Triclinic TaNbMoS5Se from first principles

This crystal was modelled from Ta2MoS5Se (Cm; itself a constructed crystal) by replacing 50% of the Ta by Nb in an ordered pattern.

We optimised the atoms and lattice with plane-wave r2SCAN+D3(BJ) in our DFT code. For comparison we relaxed it with the hybrid HSE06+D3(BJ) (our DFT code) and rVV10 (our DFT code).

Computing times, on virtual CPUs of a shared AMD EPYC server
Method | k-points | One run
r2SCAN+D3(BJ) (our DFT code) | 7×7×6 | 2.8 min on 2 CPUs
rVV10 (our DFT code) | 7×7×6 | 2.7 min on 1 CPU
TASK (VASP) | 7×7×6 | not given
r2SCAN+D3(BJ)-ATM (our DFT code) | 7×7×6 | 3.9 min on 1 CPU
HSE06+D3(BJ) (our DFT code) | 7×7×6 | 4.5 min on 8 CPUs
One run is the wall time to compute the 9-atom cell from scratch, at fixed geometry with those k-points, plus any analysis of its bands, orbitals and charges, which differs between methods.

The formation energy's elemental references include the S8 molecule. HSE06+D3(BJ) (our DFT code): In tests on layered crystals, this functional made a layer's own lattice about 1% too small, and put the layers about 3% too close. HSE06+D3(BJ) tends to make a metal's bands too wide and its moments too large, so a GGA is often nearer to measurement. The density of states is a broadened average over interpolated bands, and can be 20% or more from the value at the Fermi level itself.

Triclinic, P1 (No. 1), with a = 5.713 Å, b = 5.714 Å, c = 6.396 Å, α = 98.6°, β = 98.5°, γ = 119.9°
S (0.258, 0.256, 0.245), (0.583, 0.913, 0.253), (0.915, 0.587, 0.253), (0.417, 0.746, 0.747), (0.748, 0.420, 0.747)
Se (0.084, 0.083, 0.721)
Mo (0.507, 0.507, 0.999)
Nb (0.831, 0.167, 0.000)
Ta (0.167, 0.832, 0.001)

At 0 K, rVV10 finds no imaginary vibration at the zone centre.

Property | r2SCAN+D3(BJ) | HSE06+D3(BJ) | rVV10
Formation energy (eV/atom) | −1.146 | −1.139 | −1.025
Volume per atom (Å³) | 19.21 | 17.81 | 19.88
Bulk modulus (GPa) | 54 | n/a | 53
Density of states within 0.4 eV of E_F (states/eV per atom) | 0.58 | 0.46 | 0.63
Shear modulus (GPa) | 34 | n/a | 30

It has no band gap in r2SCAN+D3(BJ), and the states at the Fermi level are mainly Mo d, Nb d, S p and Ta d. It has none in HSE06+D3(BJ) either.